Relaxed surfaces of MgTe2O5 (Pbcn)

Miller indices refer to the conventional cell with roughly a = 7.2 Å, b = 10.7 Å, c = 6.0 Å. A slab's termination, or an adsorbate's site, needn't be the most stable one. Unless it was free, the lattice is the bulk crystal's, which may come from another functional.

A (001) slab (12 Mg, 60 O and 24 Te atoms), relaxed in r2SCAN with the first 40 atoms held:
96
Lattice="7.2912 0 0 0 10.6965 0 0 0 32.1757" pbc="T T F"
O 4.728 4.643 12.792
O 6.209 9.991 12.792
Te 6.309 3.695 13.04
Te 4.628 9.043 13.04
Te 2.663 1.653 13.148
Te 0.982 7.001 13.148
O 1.082 0.706 13.396
O 2.563 6.054 13.396
O 2.263 3.155 14.191
O 1.383 8.503 14.191
O 3.646 0.672 14.591
Mg 3.646 4.734 14.591
O 0 6.02 14.591
Mg 0 10.082 14.591
O 5.029 3.155 14.991
O 5.908 8.503 14.991
O 6.209 0.706 15.786
O 4.728 6.054 15.786
Te 4.628 1.653 16.034
Te 6.309 7.001 16.034
Te 0.982 3.695 16.142
Te 2.663 9.043 16.142
O 2.563 4.643 16.39
O 1.082 9.991 16.39
O 1.383 2.193 17.185
O 2.263 7.542 17.185
Mg 0 0.614 17.585
O 0 4.676 17.585
Mg 3.646 5.962 17.585
O 3.646 10.025 17.585
O 5.908 2.193 17.985
O 5.029 7.542 17.985
O 4.728 4.643 18.78
O 6.209 9.991 18.78
Te 6.309 3.695 19.028
Te 4.628 9.043 19.028
Te 2.663 1.653 19.136
Te 0.982 7.001 19.136
O 1.082 0.706 19.384
O 2.563 6.054 19.384
Te 2.511 1.506 7.261
Te 1.135 6.854 7.261
O 0.976 0.627 7.702
O 2.669 5.975 7.702
O 2.362 3.099 8.219
O 1.284 8.448 8.219
O 3.802 0.693 8.418
O 7.135 6.042 8.418
Mg 3.699 4.675 8.825
Mg 7.238 10.023 8.825
O 5.115 3.246 9.057
O 5.822 8.594 9.057
O 6.219 0.74 9.834
O 4.718 6.088 9.834
Te 4.658 1.731 9.999
Te 6.279 7.08 9.999
Te 0.948 3.695 10.148
Te 2.697 9.044 10.148
O 2.548 4.594 10.492
O 1.097 9.942 10.492
O 1.321 2.189 11.188
O 2.324 7.537 11.188
Mg 7.271 0.628 11.624
O 7.262 4.663 11.579
Mg 3.666 5.976 11.624
O 3.674 10.012 11.579
O 5.856 2.19 12.019
O 5.081 7.538 12.019
O 2.21 3.159 20.156
O 1.435 8.507 20.156
O 3.617 0.685 20.596
Mg 3.625 4.72 20.552
O 0.029 6.033 20.596
Mg 0.02 10.068 20.552
O 4.967 3.16 20.988
O 5.97 8.508 20.988
O 6.194 0.754 21.684
O 4.743 6.102 21.684
Te 4.594 1.653 22.028
Te 6.343 7.001 22.028
Te 1.012 3.617 22.176
Te 2.633 8.965 22.176
O 2.573 4.608 22.342
O 1.073 9.957 22.342
O 1.469 2.103 23.119
O 2.176 7.451 23.119
Mg 0.053 0.673 23.351
Mg 3.592 6.022 23.351
O 0.156 4.655 23.758
O 3.489 10.003 23.758
O 6.008 2.249 23.957
O 4.929 7.597 23.957
O 4.622 4.721 24.474
O 6.315 10.07 24.474
Te 6.157 3.842 24.915
Te 4.78 9.191 24.915
